Relaxed crystal structures

BaZrO3 (Pm-3m), relaxed in HSE06:
{"group": "Pm-3m", "cell": {"a": 4.192}, "sites": [["Ba", "1b", 0.5, 0.5, 0.5], ["Zr", "1a", 0, 0, 0], ["O", "3d", 0.5, 0, 0]]}

Ba2ZrSnO6 (Fm-3m), relaxed in HSE06:
{"group": "Fm-3m", "cell": {"a": 8.308}, "sites": [["Ba", "8c", 0.25, 0.25, 0.25], ["Zr", "4a", 0, 0, 0], ["Sn", "4b", 0.5, 0.5, 0.5], ["O", "24e", 0.2513, 0, 0]]}

Ba3Hf2ZrO9 (P-3m1), relaxed in HSE06:
{"group": "P-3m1", "cell": {"a": 5.913, "c": 7.241}, "sites": [["Ba", "1a", 0, 0, 0], ["Ba", "2d", "1/3", "2/3", 0.6665], ["Zr", "1b", 0, 0, 0.5], ["Hf", "2d", "1/3", "2/3", 0.166], ["O", "3e", 0.5, 0, 0], ["O", "6i", 0.1671, 0.3342, 0.3328]]}

Ba2Lu2ZrO7 (C2/m), relaxed in HSE06:
{"group": "C2/m", "cell": {"a": 11.216, "b": 3.329, "c": 10.012, "beta": 105.87}, "sites": [["Ba", "4i", 0.313, 0, 0.2036], ["Lu", "4i", 0.1148, 0, 0.4186], ["Zr", "2a", 0, 0, 0], ["O", "4i", 0.9945, 0, 0.2074], ["O", "4i", 0.627, 0, 0.0355], ["O", "4i", 0.731, 0, 0.3813], ["O", "2d", 0, 0.5, 0.5]]}

Ba5Hf4Zr2O17 (Cmmm), relaxed in HSE06:
{"group": "Cmmm", "cell": {"a": 4.176, "b": 46.787, "c": 4.151}, "sites": [["Ba", "2c", 0.5, 0, 0.5], ["Ba", "4j", 0, 0.4106, 0.5], ["Ba", "4j", 0, 0.3212, 0.5], ["Hf", "4i", 0, 0.0447, 0], ["Hf", "4i", 0, 0.134, 0], ["Zr", "4i", 0, 0.2232, 0], ["O", "2a", 0, 0, 0], ["O", "4i", 0, 0.0893, 0], ["O", "4i", 0, 0.1787, 0], ["O", "4i", 0, 0.4553, 0], ["O", "4i", 0, 0.3653, 0], ["O", "4i", 0, 0.2699, 0], ["O", "4j", 0, 0.0446, 0.5], ["O", "4j", 0, 0.1332, 0.5], ["O", "4j", 0, 0.2174, 0.5]]}

Ba2ZrO4 (I4/mmm), relaxed in HSE06:
{"group": "I4/mmm", "cell": {"a": 4.187, "c": 13.423}, "sites": [["Ba", "4e", 0, 0, 0.3527], ["Zr", "2a", 0, 0, 0], ["O", "4c", 0, 0.5, 0], ["O", "4e", 0, 0, 0.157]]}

Ba3Hf2ZrO9 (P4/mmm), relaxed in HSE06:
{"group": "P4/mmm", "cell": {"a": 4.18, "c": 12.545}, "sites": [["Ba", "2h", 0.5, 0.5, 0.1671], ["Ba", "1d", 0.5, 0.5, 0.5], ["Zr", "1a", 0, 0, 0], ["Hf", "2g", 0, 0, 0.3337], ["O", "2f", 0, 0.5, 0], ["O", "2g", 0, 0, 0.1673], ["O", "4i", 0, 0.5, 0.3336], ["O", "1b", 0, 0, 0.5]]}

Ba3Hf2ZrO9 (P63/mmc), relaxed in HSE06:
{"group": "P6_3/mmc", "cell": {"a": 5.984, "c": 14.738}, "sites": [["Ba", "2b", 0, 0, 0.25], ["Ba", "4f", "1/3", "2/3", 0.1096], ["Zr", "2a", 0, 0, 0], ["Hf", "4f", "1/3", "2/3", 0.8489], ["O", "6h", 0.5145, 0.029, 0.25], ["O", "12k", 0.8366, 0.6732, 0.0831]]}
